Relaxed structures: Pbcn Rh2O3(100) on P2/c YTaO4(001)

1 cell of Rh2O3(100) on 1 of YTaO4(001), with [010] along [100]; the film is strained by +1.0% and −1.3% in the plane and +0.3% along its normal. The learned potential PET-MAD placed the film on the substrate, for up to three pairs of terminations. DFT then relaxed up to 6 Å on each side of the interface, with the rest of the substrate held and the rest of the film rigid, and the same atoms of each slab alone.

The interface (70 O, 28 Rh, 7 Ta and 7 Y atoms), relaxed in r2SCAN+rVV10:
112
Lattice="5.1082 0 0 0 5.4317 0 0 0 57.6" pbc="T T F"
O 0.202 2.719 7.17
O 3.307 0.319 7.341
Ta 4.409 1.507 8.217
Y 1.83 4.14 8.26
O 0.621 0.375 8.969
O 3.093 2.471 9.309
O 0.446 2.992 9.78
O 3.041 5.033 10.034
Y 1.645 1.291 10.86
Ta 4.214 3.819 10.871
O 0.248 5.043 11.678
O 2.868 3.033 12.085
O 0.135 2.419 12.296
O 2.726 0.444 12.712
Ta 3.907 1.658 13.505
Y 1.353 4.16 13.505
O 5.089 0.444 14.298
O 2.576 2.378 14.78
O 4.938 3.053 14.859
O 2.425 4.988 15.342
Y 1.053 1.271 16.134
Ta 3.607 3.774 16.134
O 4.788 4.988 16.927
O 2.275 3.053 17.409
O 4.637 2.378 17.488
O 2.124 0.444 17.971
Ta 3.306 1.658 18.763
Y 0.752 4.16 18.763
O 4.488 0.444 19.556
O 1.975 2.394 19.981
O 4.35 3.069 20.187
O 1.816 4.982 20.6
Y 0.475 1.268 21.398
Ta 3.015 3.81 21.42
O 3.967 5.191 22.307
O 1.751 2.888 22.519
O 4.239 2.456 22.875
O 1.423 0.304 23.305
Ta 2.957 1.299 23.814
Y 0.437 3.969 24.295
O 3.911 0.104 24.879
O 2.379 2.606 24.981
O 1.089 4.908 26.318
O 0.06 2.282 26.404
Rh 4.455 0.418 26.802
Rh 1.848 3.088 26.838
O 2.889 1.553 27.538
O 3.425 4.281 27.516
Rh 1.878 0.012 28.3
Rh 4.426 2.745 28.305
O 0.05 0.791 28.651
O 1.142 3.524 28.663
O 2.591 0.794 30.044
O 3.691 3.512 30.061
Rh 4.417 0.004 30.39
Rh 1.866 2.724 30.395
O 0.315 1.53 31.164
O 0.858 4.245 31.169
Rh 1.863 0.339 31.934
Rh 4.417 3.056 31.935
O 2.59 2.271 32.257
O 3.69 4.982 32.254
O 0.039 2.271 33.693
O 1.135 4.986 33.692
Rh 4.417 0.34 34.011
Rh 1.863 3.059 34.014
O 2.867 1.532 34.787
O 3.412 4.247 34.788
Rh 1.86 0.006 35.565
Rh 4.416 2.721 35.566
O 0.033 0.79 35.888
O 1.133 3.51 35.891
O 2.586 0.791 37.322
O 3.688 3.507 37.323
Rh 4.414 0.003 37.645
Rh 1.862 2.721 37.648
O 0.313 1.528 38.425
O 0.856 4.247 38.424
Rh 1.863 0.339 39.198
Rh 4.417 3.056 39.199
O 2.59 2.271 39.521
O 3.69 4.982 39.518
O 0.039 2.271 40.957
O 1.135 4.986 40.956
Rh 4.417 0.34 41.275
Rh 1.863 3.059 41.278
O 2.867 1.532 42.051
O 3.412 4.247 42.052
Rh 1.86 0.006 42.83
Rh 4.416 2.721 42.83
O 0.033 0.79 43.152
O 1.133 3.51 43.155
O 2.586 0.791 44.586
O 3.688 3.507 44.587
Rh 4.414 0.003 44.909
Rh 1.862 2.721 44.912
O 0.314 1.532 45.687
O 0.853 4.248 45.687
Rh 1.869 0.349 46.458
Rh 4.408 3.065 46.459
O 2.592 2.263 46.785
O 3.683 4.976 46.783
O 0.032 2.301 48.215
O 1.136 5.013 48.216
Rh 4.396 0.35 48.571
Rh 1.88 3.067 48.572
O 2.859 1.526 49.391
O 3.416 4.246 49.394
Rh 4.487 2.682 50.064
Rh 1.785 5.398 50.065
O 0.034 0.833 50.394
O 1.132 3.547 50.395

The strained slab of Pbcn Rh2O3(100) alone (42 O and 28 Rh atoms), relaxed in r2SCAN+rVV10:
70
Lattice="5.1082 0 0 0 5.4317 0 0 0 38.4" pbc="T T F"
O 0.012 2.2 7.248
O 1.091 4.916 7.249
Rh 4.456 0.361 7.588
Rh 1.755 3.078 7.588
O 2.83 1.516 8.264
O 3.381 4.232 8.264
Rh 4.362 2.689 9.067
Rh 1.85 5.405 9.067
O 5.106 0.736 9.426
O 1.105 3.452 9.426
O 2.569 0.769 10.843
O 3.643 3.485 10.843
Rh 1.836 2.683 11.169
Rh 4.376 5.399 11.169
O 0.278 1.498 11.94
O 0.827 4.214 11.939
Rh 1.829 0.314 12.714
Rh 4.383 3.031 12.715
O 2.556 2.246 13.037
O 3.656 4.957 13.034
O 0.005 2.246 14.473
O 1.101 4.961 14.471
Rh 4.383 0.315 14.791
Rh 1.829 3.034 14.793
O 2.833 1.507 15.567
O 3.378 4.222 15.568
Rh 4.382 2.697 16.346
Rh 1.826 5.412 16.345
O 5.108 0.765 16.667
O 1.099 3.485 16.671
O 2.552 0.766 18.102
O 3.655 3.482 18.103
Rh 1.828 2.696 18.427
Rh 4.38 5.41 18.425
O 0.279 1.503 19.204
O 0.822 4.222 19.204
Rh 1.829 0.314 19.978
Rh 4.383 3.031 19.979
O 2.556 2.246 20.301
O 3.656 4.957 20.298
O 0.005 2.246 21.737
O 1.101 4.961 21.735
Rh 4.383 0.315 22.055
Rh 1.829 3.034 22.058
O 2.833 1.507 22.831
O 3.378 4.222 22.832
Rh 4.382 2.697 23.61
Rh 1.826 5.412 23.609
O 5.108 0.765 23.932
O 1.099 3.485 23.935
O 2.552 0.766 25.366
O 3.655 3.482 25.367
Rh 1.828 2.696 25.692
Rh 4.38 5.41 25.689
O 0.28 1.506 26.467
O 0.819 4.223 26.467
Rh 1.835 0.324 27.238
Rh 4.374 3.04 27.239
O 2.558 2.238 27.565
O 3.65 4.951 27.563
O 5.107 2.276 28.995
O 1.103 4.988 28.996
Rh 4.362 0.325 29.35
Rh 1.846 3.042 29.352
O 2.825 1.501 30.171
O 3.382 4.221 30.174
Rh 4.453 2.657 30.843
Rh 1.751 5.373 30.845
O 0 0.808 31.174
O 1.098 3.522 31.175
